Relaxed structures: In0.6875Al0.3125P/Zn0.8125Mg0.1875S0.1875Se0.8125 on Ge(110)

Each layer is strained to the substrate's lattice, and an alloy is one quasirandom cell.

A superlattice of the two layers (Al10In22Mg6P32S6Se26Zn26), relaxed in r2SCAN:
128
Lattice="7.9903 0 0 0 11.3 0 0 0 32.4467" pbc="T T T"
P 5.986 4.148 0.951
P 2.002 4.187 0.976
P 1.997 9.812 0.968
In 7.971 5.645 1.053
P 5.984 9.721 1.131
In 4.013 11.248 1.078
In 4.014 5.653 1.2
In 7.969 11.239 1.227
P 3.993 1.394 3.125
In 1.991 2.893 3.144
In 6 2.886 3.137
P 7.895 7.147 3.069
In 2.003 8.53 3.138
Al 5.997 8.511 3.17
P 0.002 1.348 3.326
P 4.095 7.113 3.269
P 2.099 4.407 5.177
P 5.894 4.381 5.183
Al 4.011 5.783 5.226
In 7.979 5.788 5.187
P 6.101 9.796 5.197
In 4.019 11.245 5.186
Al 7.976 11.253 5.24
P 1.9 9.881 5.287
P 4 7.197 7.145
P 7.982 1.333 7.151
P 4.007 1.39 7.237
In 1.994 2.871 7.191
In 6.002 2.873 7.193
P 0.003 7.254 7.242
Al 2.003 8.514 7.215
Al 5.995 8.513 7.221
P 2.01 9.781 9.202
P 6.005 4.244 9.292
P 1.993 4.272 9.291
In 4.014 5.775 9.285
In 7.98 5.771 9.289
P 5.984 9.695 9.299
In 4.019 11.265 9.302
In 7.971 11.262 9.297
P 3.994 1.359 11.399
In 1.993 2.868 11.386
In 6 2.861 11.4
P 7.895 7.16 11.378
In 2.009 8.521 11.395
Al 5.992 8.506 11.372
P 0.004 1.304 11.473
P 4.099 7.105 11.46
P 2.097 4.413 13.397
P 5.89 4.378 13.429
Al 4.011 5.794 13.432
P 6.095 9.801 13.386
Al 7.973 11.256 13.428
In 7.974 5.792 13.49
P 1.899 9.887 13.528
In 4.02 11.259 13.501
In 1.994 2.816 15.34
P 7.982 1.306 15.358
In 5.992 2.817 15.384
P 3.994 7.16 15.378
Al 1.989 8.468 15.41
Al 6 8.465 15.359
P 3.995 1.358 15.59
P 7.988 7.203 15.583
Zn 7.988 0.065 17.319
Zn 3.989 5.765 17.267
Se 1.989 9.869 17.429
Se 5.992 9.869 17.389
Zn 3.989 0.033 17.477
Se 1.984 4.308 17.527
Se 5.998 4.321 17.55
Zn 7.989 5.812 17.455
S 7.987 1.402 19.263
Se 3.99 7.075 19.342
S 3.993 1.351 19.425
Zn 2.013 2.667 19.379
Zn 5.974 2.666 19.385
S 7.985 7.116 19.416
Zn 1.948 8.414 19.407
Zn 6.032 8.418 19.386
Mg 7.988 0.056 21.301
Zn 3.994 0.003 21.357
Se 1.978 4.067 21.384
Se 6.009 4.066 21.388
Mg 3.994 5.577 21.386
Mg 7.988 5.641 21.351
Se 2.031 9.848 21.385
Se 5.955 9.845 21.375
Se 3.995 1.36 23.425
Se 3.995 7.07 23.449
Zn 2.005 8.499 23.436
Zn 5.984 8.501 23.437
Se -0.001 1.399 23.461
Zn 2.002 2.786 23.457
Zn 5.988 2.784 23.457
Se 7.989 7.085 23.456
Se 1.993 4.211 25.444
Se 5.999 4.211 25.44
Zn 3.997 5.619 25.415
Se 1.99 9.903 25.434
Se 6.001 9.899 25.445
Zn 0 0.022 25.467
Zn 3.997 0.001 25.469
Zn 0 5.672 25.46
S 0 1.422 27.333
S 0.001 7.096 27.325
S 3.997 1.368 27.372
Zn 2.015 2.673 27.372
Zn 5.978 2.673 27.364
Se 3.997 7.066 27.367
Zn 1.952 8.417 27.374
Zn 6.042 8.422 27.399
Mg 7.987 0.042 29.339
Mg 0.002 5.632 29.268
Zn 3.998 11.282 29.277
Se 1.977 4.06 29.385
Se 6.013 4.069 29.367
Mg 3.993 5.566 29.409
Se 2.033 9.837 29.368
Se 5.956 9.829 29.416
Se 3.996 1.395 31.312
Se 7.984 7.142 31.323
Se 3.995 7.113 31.44
Se 7.983 1.429 31.485
Zn 5.975 2.845 31.489
Zn 2.009 2.852 31.526
Zn 2.003 8.558 31.476
Zn 5.982 8.565 31.553
